Relaxed structures: Pm-3m Ti3AlN(110) on R-3m RbErS2(10-14)

3 cells of Ti3AlN(110) on 2 of RbErS2(10-14), with [001] along [1-210]; the film is strained by +2.1% and −2.7% in the plane and +0.7% along its normal. The learned potential PET-MAD placed the film on the substrate, for up to three pairs of terminations. DFT then relaxed up to 6 Å on each side of the interface, with the rest of the substrate held and the rest of the film rigid, and the same atoms of each slab alone.

The interface (12 Al, 14 Er, 12 N, 14 Rb, 28 S and 36 Ti atoms), relaxed in r2SCAN+rVV10:
116
Lattice="3.9993 0 0 0 17.8001 0 0 0 44.8" pbc="T T F"
S 2.002 0.622 7.024
Rb 0.006 6.866 6.975
S 2.002 9.522 7.024
Rb 0.006 15.766 6.975
Er 0 2.354 7.467
S 2.001 4.267 7.454
Er 0 11.254 7.467
S 2.001 13.167 7.454
S 0.001 2.446 10.113
S 0.001 11.346 10.113
Er 1.999 4.362 10.218
Rb 2.002 8.732 10.207
Er 1.999 13.262 10.218
Rb 2.002 17.632 10.207
S 0 6.201 10.428
S 0 15.101 10.428
S 2 4.314 13.005
S 2 13.214 13.005
Rb 0 1.712 13.234
Er 0 6.162 13.234
Rb 0 10.612 13.234
Er 0 15.062 13.234
S 2 8.009 13.463
S 2 16.91 13.463
S 0 6.111 15.966
S 0 15.011 15.966
Rb 2 3.509 16.195
Er 2 7.959 16.195
Rb 2 12.409 16.195
Er 2 16.859 16.195
S 0 0.906 16.424
S 0 9.807 16.424
S 2 7.908 18.927
S 2 16.808 18.927
Er 0 0.856 19.155
Rb 0 5.306 19.155
Er 0 9.756 19.155
Rb 0 14.206 19.155
S 2 2.704 19.384
S 2 11.604 19.384
S 0.001 0.832 21.837
S 0.001 9.726 21.856
Er 2.001 2.678 22.122
Er 2.001 11.591 22.126
Rb 2.001 7.088 22.174
Rb 2.001 15.979 22.163
S 0.002 4.504 22.485
S 0.002 13.404 22.477
Rb 0.004 8.851 24.848
Rb 0.004 17.732 24.78
S 2.003 2.452 24.858
S 2.003 11.386 24.863
Er 0.004 4.336 25.265
Er 0.004 13.258 25.306
S 2.004 15.257 25.533
S 2.004 6.303 25.573
Ti 2.004 2.144 27.292
Ti 2.004 11.227 27.289
Ti 2.004 16.939 27.52
Ti 2.004 7.976 27.568
Ti 2.004 5.032 27.697
Ti 2.004 14.103 27.728
Al 0.005 9.55 28.722
N 2.003 0.696 28.803
Al 0.005 3.599 28.764
Ti 0.004 0.664 28.895
N 2.004 6.593 28.936
Ti 0.004 12.515 28.897
N 2.004 12.497 28.907
Al 0.005 15.516 28.968
Ti 0.004 6.561 29.099
Ti 2.005 2.202 30.249
Ti 2.005 10.962 30.273
Ti 2.005 8.045 30.422
Ti 2.005 13.94 30.448
Ti 2.005 17.003 30.361
Ti 2.004 5.154 30.454
Al 0.004 0.672 31.771
Ti 0.005 3.63 31.828
N 2.005 3.596 31.802
Ti 0.005 9.541 31.808
N 2.004 9.569 31.811
Al 0.004 12.489 31.803
N 2.005 15.496 31.819
Al 0.004 6.595 31.852
Ti 0.005 15.499 31.861
Ti 2.006 2.132 33.275
Ti 2.005 5.103 33.277
Ti 2.006 8.066 33.275
Ti 2.005 11.036 33.277
Ti 2.006 13.999 33.275
Ti 2.005 16.97 33.277
Ti 3.998 0.647 34.69
N 2 0.653 34.741
Al 0.003 3.618 34.736
N 2 6.587 34.741
Ti 3.998 6.581 34.69
Al 0.003 9.551 34.736
N 2 12.52 34.741
Ti 3.998 12.514 34.69
Al 0.003 15.485 34.736
Ti 2.001 2.081 36.267
Ti 2.001 5.154 36.261
Ti 2.001 8.014 36.267
Ti 2.001 11.087 36.261
Ti 2.001 13.948 36.267
Ti 2.001 17.02 36.261
Al 0.001 0.652 37.529
N 2.005 3.619 37.533
Al 0.001 6.585 37.529
N 2.005 9.553 37.533
Al 0.001 12.519 37.529
N 2.005 15.486 37.533
Ti 0.002 3.615 37.77
Ti 0.002 9.549 37.77
Ti 0.002 15.482 37.77

The strained slab of Pm-3m Ti3AlN(110) alone (12 Al, 12 N and 36 Ti atoms), relaxed in r2SCAN+rVV10:
60
Lattice="3.9993 0 0 0 17.8001 0 0 0 24" pbc="T T F"
Ti 2.008 2.188 6.957
Ti 2.008 5.103 6.957
Ti 2.008 8.122 6.958
Ti 2.008 11.036 6.957
Ti 2.008 14.055 6.958
Ti 2.008 16.97 6.957
N 2.009 0.677 8.228
Al 0.009 3.644 8.211
N 2.009 6.61 8.228
Al 0.009 9.577 8.211
N 2.009 12.544 8.228
Al 0.009 15.511 8.211
Ti 0.009 0.679 8.388
Ti 0.009 6.612 8.388
Ti 0.009 12.546 8.388
Ti 2.009 2.151 9.729
Ti 2.009 5.133 9.728
Ti 2.009 8.085 9.729
Ti 2.009 11.066 9.728
Ti 2.009 14.018 9.729
Ti 2.009 17 9.728
Al 0.009 0.674 11.171
Ti 0.01 3.641 11.203
N 2.009 3.642 11.172
Al 0.009 6.608 11.171
Ti 0.01 9.574 11.203
N 2.009 9.575 11.172
Al 0.009 12.541 11.171
Ti 0.01 15.508 11.203
N 2.009 15.509 11.172
Ti 2.01 2.154 12.634
Ti 2.01 5.125 12.637
Ti 2.01 8.088 12.634
Ti 2.01 11.058 12.637
Ti 2.01 14.021 12.634
Ti 2.01 16.992 12.637
Ti 0.004 0.669 14.05
Ti 0.004 6.603 14.05
Ti 0.004 12.536 14.05
N 2.004 0.675 14.1
Al 0.008 3.64 14.096
N 2.004 6.609 14.1
Al 0.008 9.573 14.096
N 2.004 12.542 14.1
Al 0.008 15.507 14.096
Ti 2.005 2.103 15.626
Ti 2.006 5.176 15.62
Ti 2.005 8.037 15.626
Ti 2.006 11.109 15.62
Ti 2.005 13.97 15.626
Ti 2.006 17.042 15.62
Al 0.006 0.674 16.889
N 2.01 3.642 16.893
Al 0.006 6.608 16.889
N 2.01 9.575 16.893
Al 0.006 12.541 16.889
N 2.01 15.508 16.893
Ti 0.006 3.637 17.13
Ti 0.006 9.571 17.13
Ti 0.006 15.504 17.13

The interface (12 Al, 14 Er, 12 N, 14 Rb, 28 S and 36 Ti atoms), relaxed in r2SCAN+rVV10:
116
Lattice="3.9993 0 0 0 17.8001 0 0 0 44.8" pbc="T T F"
Rb 0.006 6.866 7.045
Rb 0.006 15.766 7.045
S 2.002 0.622 7.093
S 2.002 9.522 7.093
Er 0 2.354 7.537
S 2.001 4.267 7.524
Er 0 11.254 7.537
S 2.001 13.167 7.524
S 0.001 2.446 10.182
S 0.001 11.346 10.182
Er 1.999 4.362 10.288
Rb 2.002 8.732 10.277
Er 1.999 13.262 10.288
Rb 2.002 17.632 10.277
S 0 6.201 10.498
S 0 15.101 10.498
S 2 4.314 13.074
S 2 13.214 13.074
Rb 0 1.712 13.303
Er 0 6.162 13.303
Rb 0 10.612 13.303
Er 0 15.062 13.303
S 2 8.009 13.533
S 2 16.91 13.533
S 0 6.111 16.035
S 0 15.011 16.035
Rb 2 3.509 16.264
Er 2 7.959 16.264
Rb 2 12.409 16.264
Er 2 16.859 16.264
S 0 0.906 16.493
S 0 9.807 16.493
S 2 7.908 18.996
S 2 16.808 18.996
Er 0 0.856 19.225
Rb 0 5.306 19.225
Er 0 9.756 19.225
Rb 0 14.206 19.225
S 2 2.704 19.454
S 2 11.604 19.454
S 0.002 9.698 21.903
S 0.002 0.835 21.951
Rb 2.001 15.968 22.117
Er 2.002 2.694 22.2
Rb 2.002 7.064 22.234
Er 2.002 11.571 22.178
S 0.003 13.339 22.494
S 0.003 4.499 22.62
S 2.005 2.555 24.945
Rb 0.006 8.932 24.882
S 2.005 11.365 24.984
S 2.005 15.025 25.108
Rb 0.006 17.713 25.066
Er 0.005 13.248 25.378
Er 0.005 4.331 25.521
S 2.006 6.405 25.575
Ti 2.006 2.444 27.374
Ti 2.006 14.623 27.444
Ti 2.006 8.173 27.546
Al 2.006 11.404 27.508
N 0.006 2.518 27.599
N 0.006 14.395 27.55
Al 2.006 5.369 27.741
N 0.006 8.362 27.674
Al 2.006 17.382 27.837
Ti 0.007 9.957 28.881
Ti 0.007 12.864 28.905
Ti 0.007 0.996 28.997
Ti 0.006 3.988 28.985
Ti 0.007 15.896 29.011
Ti 0.007 6.907 29.128
N 0.006 11.392 30.422
Al 2.006 2.475 30.488
N 0.006 5.39 30.52
Al 2.006 8.422 30.494
Ti 2.006 11.394 30.455
Al 2.006 14.345 30.47
N 0.007 17.331 30.52
Ti 2.006 5.45 30.565
Ti 2.006 17.314 30.57
Ti 0.007 9.894 31.916
Ti 0.007 12.866 31.921
Ti 0.007 0.994 31.985
Ti 0.007 3.926 31.952
Ti 0.007 6.872 32.029
Ti 0.007 15.833 31.989
N 0.005 2.477 33.423
Ti 2.004 2.474 33.415
Al 2.007 5.443 33.412
N 0.005 8.41 33.423
Ti 2.004 8.408 33.415
Al 2.007 11.376 33.412
N 0.005 14.344 33.423
Ti 2.004 14.341 33.415
Al 2.007 17.309 33.412
Ti 0.008 0.999 34.878
Ti 0.006 3.96 34.875
Ti 0.008 6.933 34.878
Ti 0.006 9.893 34.875
Ti 0.008 12.866 34.878
Ti 0.006 15.827 34.875
Ti 2 5.442 36.321
N 3.999 5.448 36.303
Ti 2 11.375 36.321
N 3.999 11.382 36.303
Ti 2 17.309 36.321
N 3.999 17.315 36.303
Al 2.004 2.477 36.408
Al 2.004 8.41 36.408
Al 2.004 14.344 36.408
Ti 0.004 0.938 37.735
Ti 0.006 4.017 37.726
Ti 0.004 6.871 37.735
Ti 0.006 9.95 37.726
Ti 0.004 12.805 37.735
Ti 0.006 15.884 37.726

The strained slab of Pm-3m Ti3AlN(110) alone (12 Al, 12 N and 36 Ti atoms), relaxed in r2SCAN+rVV10:
60
Lattice="3.9993 0 0 0 17.8001 0 0 0 24" pbc="T T F"
Ti 2.011 2.501 6.847
Ti 2.011 8.434 6.847
Ti 2.011 14.367 6.847
N 0.011 2.501 7.033
N 0.012 8.434 7.033
N 0.012 14.368 7.033
Al 2.011 5.468 7.111
Al 2.011 11.402 7.111
Al 2.011 17.335 7.111
Ti 0.012 0.98 8.366
Ti 0.012 4.023 8.363
Ti 0.011 6.913 8.365
Ti 0.012 9.957 8.363
Ti 0.012 12.847 8.366
Ti 0.012 15.89 8.363
Al 2.011 2.5 9.847
Al 2.011 8.434 9.847
Al 2.011 14.367 9.847
N 0.011 5.467 9.884
Ti 2.011 5.467 9.935
N 0.011 11.401 9.884
Ti 2.011 11.4 9.935
N 0.011 17.334 9.884
Ti 2.011 17.333 9.935
Ti 0.012 1.008 11.373
Ti 0.012 3.989 11.367
Ti 0.012 6.941 11.373
Ti 0.012 9.922 11.367
Ti 0.012 12.874 11.373
Ti 0.012 15.855 11.367
N 0.009 2.503 12.819
Ti 2.009 2.501 12.81
Al 2.012 5.469 12.807
N 0.009 8.436 12.819
Ti 2.009 8.434 12.81
Al 2.012 11.402 12.807
N 0.009 14.37 12.819
Ti 2.009 14.367 12.81
Al 2.012 17.336 12.807
Ti 0.013 1.025 14.273
Ti 0.011 3.986 14.27
Ti 0.013 6.959 14.273
Ti 0.011 9.919 14.27
Ti 0.013 12.892 14.273
Ti 0.011 15.853 14.27
N 0.004 5.474 15.698
Ti 2.005 5.468 15.716
N 0.004 11.408 15.698
Ti 2.005 11.402 15.716
N 0.004 17.341 15.698
Ti 2.005 17.335 15.716
Al 2.009 2.503 15.803
Al 2.009 8.437 15.803
Al 2.009 14.37 15.803
Ti 0.009 0.964 17.13
Ti 0.011 4.043 17.121
Ti 0.009 6.897 17.13
Ti 0.011 9.976 17.121
Ti 0.009 12.831 17.13
Ti 0.011 15.91 17.121

The interface (12 Al, 14 Er, 12 N, 14 Rb, 28 S and 36 Ti atoms), relaxed in r2SCAN+rVV10:
116
Lattice="3.9993 0 0 0 17.8001 0 0 0 44.8" pbc="T T F"
S 2.002 0.622 6.707
Rb 0.006 6.866 6.659
S 2.002 9.522 6.707
Rb 0.006 15.766 6.659
S 2.001 4.267 7.138
S 2.001 13.167 7.138
Er 0 2.354 7.151
Er 0 11.254 7.151
S 0.001 2.446 9.797
S 0.001 11.346 9.797
Er 1.999 4.362 9.902
Rb 2.002 8.732 9.891
Er 1.999 13.262 9.902
Rb 2.002 17.632 9.891
S 0 6.201 10.112
S 0 15.101 10.112
S 2 4.314 12.689
S 2 13.214 12.689
Rb 0 1.712 12.918
Er 0 6.162 12.918
Rb 0 10.612 12.918
Er 0 15.062 12.918
S 2 8.009 13.147
S 2 16.91 13.147
S 0 6.111 15.649
S 0 15.011 15.649
Rb 2 3.509 15.878
Er 2 7.959 15.878
Rb 2 12.409 15.878
Er 2 16.859 15.878
S 0 0.906 16.107
S 0 9.807 16.107
S 2 7.908 18.61
S 2 16.808 18.61
Er 0 0.856 18.839
Rb 0 5.306 18.839
Er 0 9.756 18.839
Rb 0 14.206 18.839
S 2 2.704 19.068
S 2 11.604 19.068
S 0 0.821 21.573
S 0 9.726 21.605
Er 1.999 2.678 21.823
Rb 2 7.091 21.818
Er 2 11.564 21.786
Rb 2 16.045 21.77
S 0 13.419 21.866
S 0 4.48 22.16
Er 0 13.507 24.5
S 1.999 2.558 24.605
S 2 11.708 24.615
Rb 0 17.671 24.699
S 1.999 6.322 24.896
Rb 0 9.222 24.865
Er 3.999 4.451 24.983
S 1.999 15.16 24.965
Ti 1.999 1.845 26.963
Ti 1.999 13.371 26.992
Ti 1.999 7.169 27.159
N 1.999 8.917 28.098
N 1.999 14.936 28.183
Ti 3.999 14.956 28.205
Al 3.999 0.314 28.288
N 1.999 3.173 28.324
Ti 3.998 3.258 28.282
Ti 3.999 8.938 28.348
Al 3.999 12.051 28.302
Al 3.999 6.088 28.438
Ti 2 10.517 29.511
Ti 2 16.495 29.506
Ti 1.999 4.653 29.664
Ti 1.999 1.659 29.836
Ti 1.999 13.489 29.797
Ti 1.999 7.577 29.858
N 1.999 0.006 31.145
N 1.999 11.863 31.14
Al 3.998 14.897 31.135
Ti 3.999 0.021 31.169
Al 3.998 3.034 31.185
N 1.998 5.978 31.205
Ti 3.998 5.964 31.246
Al 3.998 8.978 31.157
Ti 3.999 11.879 31.172
Ti 1.998 1.468 32.646
Ti 2.001 4.435 32.638
Ti 1.998 7.401 32.646
Ti 2.001 10.368 32.638
Ti 1.998 13.335 32.646
Ti 2.001 16.302 32.638
Al 3.997 0.057 34.097
N 1.994 2.966 34.099
Ti 3.993 2.988 34.069
Al 3.997 5.99 34.097
N 1.994 8.899 34.099
Ti 3.993 8.921 34.069
Al 3.997 11.924 34.097
N 1.994 14.832 34.099
Ti 3.993 14.854 34.069
Ti 1.997 4.574 35.456
Ti 1.997 10.507 35.456
Ti 1.997 16.44 35.456
Ti 1.997 1.627 35.707
Ti 1.997 7.561 35.707
Ti 1.997 13.494 35.707
Al 3.998 3.135 36.889
Al 3.998 9.069 36.889
Al 3.998 15.002 36.889
Ti 3.994 0.13 36.979
Ti 3.994 6.063 36.979
Ti 3.994 11.997 36.979
N 1.994 0.09 37.086
N 1.994 6.024 37.086
N 1.994 11.957 37.086
Ti 1.998 4.424 38.127
Ti 1.998 10.358 38.127
Ti 1.998 16.291 38.127

The strained slab of Pm-3m Ti3AlN(110) alone (12 Al, 12 N and 36 Ti atoms), relaxed in r2SCAN+rVV10:
60
Lattice="3.9993 0 0 0 17.8001 0 0 0 24" pbc="T T F"
Ti 2.002 1.545 6.487
Ti 2.002 7.478 6.487
Ti 2.002 13.412 6.487
N 2.002 3.136 7.528
N 2.002 9.07 7.528
N 2.002 15.003 7.528
Al 0.002 0.255 7.717
Ti 0.002 3.17 7.653
Al 0.002 6.188 7.717
Ti 0.002 9.104 7.653
Al 0.002 12.121 7.717
Ti 0.002 15.037 7.653
Ti 2.002 4.658 8.912
Ti 2.002 10.591 8.912
Ti 2.002 16.525 8.912
Ti 2.002 1.688 9.184
Ti 2.002 7.622 9.184
Ti 2.002 13.555 9.184
N 2.001 0.051 10.516
Al 0.002 3.075 10.507
N 2.002 5.984 10.516
Al 0.002 9.008 10.507
N 2.001 11.918 10.516
Al 0.002 14.942 10.507
Ti 0.002 0.055 10.555
Ti 0.002 5.988 10.555
Ti 0.002 11.921 10.555
Ti 2.002 1.498 12.004
Ti 2.004 4.466 11.996
Ti 2.002 7.432 12.004
Ti 2.004 10.399 11.996
Ti 2.002 13.365 12.004
Ti 2.004 16.332 11.996
Ti 3.996 3.018 13.426
Ti 3.996 8.952 13.426
Ti 3.996 14.885 13.426
Al 0.001 0.088 13.455
N 1.998 2.996 13.457
Al 0.001 6.021 13.455
N 1.998 8.93 13.457
Al 0.001 11.955 13.455
N 1.998 14.863 13.457
Ti 2.001 4.604 14.814
Ti 2.001 10.537 14.814
Ti 2.001 16.471 14.814
Ti 2.001 1.658 15.064
Ti 2.001 7.591 15.064
Ti 2.001 13.525 15.064
Al 0.002 3.166 16.246
Al 0.002 9.099 16.246
Al 0.002 15.033 16.246
Ti 3.997 0.161 16.337
Ti 3.997 6.094 16.337
Ti 3.997 12.027 16.337
N 1.997 0.121 16.444
N 1.997 6.054 16.444
N 1.997 11.988 16.444
Ti 2.002 4.455 17.484
Ti 2.002 10.388 17.484
Ti 2.002 16.322 17.484
